Relaxed crystal structures

La5Cr3Tc3O18 (P1), relaxed in r2SCAN:
{"group": "P1", "cell": {"a": 5.567, "b": 5.512, "c": 12.302, "alpha": 77.44, "beta": 76.88, "gamma": 89.83}, "sites": [["La", "1a", 0.915, 0.945, 0.16], ["La", "1a", 0.4029, 0.4409, 0.1728], ["La", "1a", 0.7286, 0.7507, 0.517], ["La", "1a", 0.2277, 0.2458, 0.5263], ["La", "1a", 0.5608, 0.6095, 0.8441], ["Cr", "1a", -0.0105, 0.5207, 1.0048], ["Cr", "1a", 0.3198, 0.8488, 0.3445], ["Cr", "1a", 0.6504, 0.1785, 0.684], ["Tc", "1a", 0.4916, 0.0224, 1.0042], ["Tc", "1a", 0.8196, 0.3484, 0.3444], ["Tc", "1a", 0.1496, 0.6761, 0.6844], ["O", "1a", 0.9627, 0.4227, 0.1765], ["O", "1a", 0.341, 0.9373, 0.1797], ["O", "1a", 0.6734, 0.2773, 0.5124], ["O", "1a", 0.2968, 0.7624, 0.5093], ["O", "1a", 0.6243, 0.0891, 0.8424], ["O", "1a", -0.0017, 0.6013, 0.8461], ["O", "1a", 0.7294, 0.2549, 0.038], ["O", "1a", 0.7126, 0.7374, 0.0389], ["O", "1a", 0.2385, 0.772, 1.0019], ["O", "1a", 0.2691, 0.3037, 0.9969], ["O", "1a", 0.5363, 0.1456, 0.328], ["O", "1a", 0.6226, 0.6551, 0.3185], ["O", "1a", 0.1038, 0.548, 0.3647], ["O", "1a", 0.0229, 0.0478, 0.3679], ["O", "1a", 0.4119, 0.9186, 0.6867], ["O", "1a", 0.4137, 0.4364, 0.6931], ["O", "1a", 0.9113, 0.4441, 0.6512], ["O", "1a", 0.9063, 0.9385, 0.6488]]}

La5Cr3Tc3O18 (P1), relaxed in r2SCAN+U:
{"group": "P1", "cell": {"a": 5.569, "b": 5.524, "c": 12.307, "alpha": 77.61, "beta": 76.98, "gamma": 90.3}, "sites": [["La", "1a", 0.915, 0.945, 0.16], ["La", "1a", 0.4071, 0.4427, 0.1692], ["La", "1a", 0.7332, 0.7529, 0.5136], ["La", "1a", 0.2325, 0.2453, 0.5255], ["La", "1a", 0.5651, 0.5762, 0.842], ["Cr", "1a", 0.9936, 0.5133, 0.0026], ["Cr", "1a", 0.3233, 0.8427, 0.3419], ["Cr", "1a", 0.6543, 0.1687, 0.6812], ["Tc", "1a", 0.4952, 0.0112, 0.002], ["Tc", "1a", 0.8239, 0.3425, 0.3418], ["Tc", "1a", 0.1531, 0.6706, 0.6817], ["O", "1a", 0.9674, 0.4352, 0.1743], ["O", "1a", 0.3429, 0.9047, 0.177], ["O", "1a", 0.6786, 0.2457, 0.5095], ["O", "1a", 0.3002, 0.7767, 0.5068], ["O", "1a", 0.6277, 0.1123, 0.8404], ["O", "1a", 1.0019, 0.5842, 0.8432], ["O", "1a", 0.718, 0.2581, 0.0389], ["O", "1a", 0.7317, 0.7443, 0.0348], ["O", "1a", 0.2691, 0.7451, -0.0086], ["O", "1a", 0.2501, 0.2703, 1.0017], ["O", "1a", 0.5476, 0.1405, 0.3169], ["O", "1a", 0.6238, 0.6453, 0.3228], ["O", "1a", 0.1031, 0.5384, 0.3692], ["O", "1a", 0.0275, 0.0428, 0.3575], ["O", "1a", 0.4308, 0.8877, 0.6908], ["O", "1a", 0.4017, 0.4141, 0.6818], ["O", "1a", 0.9029, 0.4512, 0.6464], ["O", "1a", 0.9217, 0.9421, 0.6493]]}

La2MnFeO6 (P21/c), relaxed in r2SCAN:
{"group": "P2_1/n", "cell": {"a": 5.575, "b": 5.627, "c": 7.716, "beta": 90.52}, "sites": [["La", "4e", 0.9918, 0.0354, 0.2505], ["Mn", "2c", 0, 0.5, 0], ["Fe", "2b", 0.5, 0, 0], ["O", "4e", 0.0729, 0.4852, 0.2418], ["O", "4e", 0.7147, 0.2854, 0.0389], ["O", "4e", 0.2188, 0.2107, 0.9595]]}

La4Mn2Fe2O11 (P1), relaxed in r2SCAN:
{"group": "P1", "cell": {"a": 5.532, "b": 5.644, "c": 7.743, "alpha": 89.76, "beta": 90.31, "gamma": 91.04}, "sites": [["La", "1a", 0.99, 0.04, 0.25], ["La", "1a", 0.5097, 0.5432, 0.2491], ["La", "1a", 0.0046, 0.9549, 0.7475], ["La", "1a", 0.485, 0.464, 0.7477], ["Mn", "1a", -0.0002, 0.4993, -0.0051], ["Mn", "1a", 0.4962, 0.0002, 0.5007], ["Fe", "1a", 0.4961, 0.0036, -0.001], ["Fe", "1a", 0.0004, 0.497, 0.5031], ["O", "1a", 0.071, 0.487, 0.2429], ["O", "1a", 0.4112, 0.975, 0.2455], ["O", "1a", 0.9185, 0.5195, 0.7536], ["O", "1a", 0.7103, 0.2959, 0.034], ["O", "1a", 0.7673, 0.7947, 0.467], ["O", "1a", 0.2857, 0.7102, 0.9496], ["O", "1a", 0.2308, 0.2065, 0.5427], ["O", "1a", 0.225, 0.2047, 0.9426], ["O", "1a", 0.2872, 0.7279, 0.5443], ["O", "1a", 0.7829, 0.8089, 0.03], ["O", "1a", 0.7084, 0.2716, 0.4708]]}

La5Cr3Tc3O18 (Cm), relaxed in r2SCAN:
{"group": "Cm", "cell": {"a": 9.568, "b": 16.529, "c": 5.571, "beta": 125.5}, "sites": [["La", "2a", 0, 0, 0], ["La", "4b", 0.004, 0.1653, 0.5062], ["La", "4b", 0.0042, 0.34, 0.9985], ["Cr", "2a", 0.2577, 0, 0.7644], ["Cr", "4b", 0.2522, 0.334, 0.755], ["Tc", "2a", 0.7474, 0, 0.2539], ["Tc", "4b", 0.2569, 0.1651, 0.2599], ["O", "2a", 0.0054, 0, 0.4415], ["O", "2a", 0.5005, 0, 0.0615], ["O", "4b", 0.0023, 0.1675, 0.0707], ["O", "4b", 0.0068, 0.3252, 0.4345], ["O", "4b", 0.2073, 0.0831, 0.9585], ["O", "4b", 0.2151, 0.2486, 0.961], ["O", "4b", 0.233, 0.4093, 0.0039], ["O", "4b", 0.2748, 0.089, 0.5508], ["O", "4b", 0.2954, 0.2516, 0.5472], ["O", "4b", 0.2988, 0.4148, 0.5536]]}

La4Cr3Os3O18 (Cm), relaxed in r2SCAN:
{"group": "Cm", "cell": {"a": 9.455, "b": 16.376, "c": 5.492, "beta": 125.47}, "sites": [["La", "2a", 0, 0, 0], ["La", "2a", 0.497, 0, 0.4987], ["La", "4b", -0.0039, 0.3268, -0.0024], ["Cr", "2a", 0.242, 0, 0.749], ["Cr", "4b", 0.2518, 0.3311, 0.7576], ["Os", "2a", 0.7545, 0, 0.2623], ["Os", "4b", 0.2447, 0.1691, 0.2509], ["O", "2a", -0.0014, 0, 0.4456], ["O", "2a", 0.4984, 0, 0.0574], ["O", "4b", -0.0018, 0.167, 0.0582], ["O", "4b", -0.0014, 0.3408, 0.4418], ["O", "4b", 0.2273, 0.0783, 1.0009], ["O", "4b", 0.2197, 0.2495, 0.973], ["O", "4b", 0.2098, 0.4177, 0.9645], ["O", "4b", 0.2878, 0.0827, 0.5432], ["O", "4b", 0.2769, 0.251, 0.5306], ["O", "4b", 0.2706, 0.4212, 0.5423]]}

La4Cr3Ru3O18 (P-3), relaxed in r2SCAN:
{"group": "P-3", "cell": {"a": 5.459, "c": 13.261}, "sites": [["La", "2d", "1/3", "2/3", 0.9112], ["La", "2d", "1/3", "2/3", 0.4084], ["Cr", "1a", 0, 0, 0], ["Cr", "2d", "1/3", "2/3", 0.6706], ["Ru", "1b", 0, 0, 0.5], ["Ru", "2d", "1/3", "2/3", 0.1694], ["O", "6g", 0.5437, -0.0003, 0.2511], ["O", "6g", 0.223, 0.3466, 0.5769], ["O", "6g", 0.8789, 0.652, 0.9236]]}

La5Cr3Tc3O18 (P3), relaxed in r2SCAN:
{"group": "P3", "cell": {"a": 5.545, "c": 13.415}, "sites": [["La", "1c", "2/3", "1/3", 0.09], ["La", "1b", "1/3", "2/3", 0.4084], ["La", "1c", "2/3", "1/3", 0.5934], ["La", "1a", 0, 0, 0.7624], ["La", "1b", "1/3", "2/3", 0.922], ["Cr", "1a", 0, 0, 0.0058], ["Cr", "1b", "1/3", "2/3", 0.6727], ["Cr", "1c", "2/3", "1/3", 0.8385], ["Tc", "1b", "1/3", "2/3", 0.1709], ["Tc", "1c", "2/3", "1/3", 0.3333], ["Tc", "1a", 0, 0, 0.5043], ["O", "3d", 0.5533, -0.0007, 0.2545], ["O", "3d", 0.4408, 0.0007, 0.7537], ["O", "3d", 0.2274, 0.334, 0.5904], ["O", "3d", 0.7587, 0.6502, 0.4302], ["O", "3d", 0.8926, 0.6697, 0.9188], ["O", "3d", 0.1087, 0.3493, 0.0772]]}

La5Cr3Tc3O18 (P1), relaxed in r2SCAN:
{"group": "P1", "cell": {"a": 5.552, "b": 7.787, "c": 9.566, "alpha": 113.96, "beta": 106.77, "gamma": 90.05}, "sites": [["La", "1a", 0, 0, 0], ["La", "1a", 0.321, 0.8283, 0.6523], ["La", "1a", 0.6615, 0.1745, 0.3255], ["La", "1a", 0.6627, 0.6673, 0.3215], ["La", "1a", 0.3292, 0.3424, 0.6516], ["Cr", "1a", 0.1565, 0.9162, 0.323], ["Cr", "1a", 0.8248, 0.5864, 0.6594], ["Cr", "1a", 0.1579, 0.423, 0.3233], ["Tc", "1a", 0.4867, 0.2613, -0.0073], ["Tc", "1a", 0.4866, 0.7467, -0.0084], ["Tc", "1a", 0.8241, 0.092, 0.6614], ["O", "1a", 0.5593, 0.0043, -0.0078], ["O", "1a", 0.4285, 0.5046, -0.0066], ["O", "1a", 0.7562, 0.8329, 0.652], ["O", "1a", 0.0974, 0.1728, 0.3295], ["O", "1a", 0.2423, 0.6809, 0.3447], ["O", "1a", 0.8899, 0.332, 0.6425], ["O", "1a", 0.1578, 0.1207, 0.8224], ["O", "1a", 0.3182, 0.2895, 0.1579], ["O", "1a", -0.0072, 0.9663, 0.492], ["O", "1a", 0.4983, 0.4643, 0.4847], ["O", "1a", 0.8173, 0.8205, 0.1679], ["O", "1a", 0.6209, 0.6401, 0.8051], ["O", "1a", 0.639, 0.1948, 0.8171], ["O", "1a", 0.8073, 0.3679, 0.1769], ["O", "1a", 0.4885, 0.0448, 0.4908], ["O", "1a", 1.0062, 0.5423, 0.4992], ["O", "1a", 0.3314, 0.8852, 0.1654], ["O", "1a", 0.1501, 0.718, 0.8257]]}
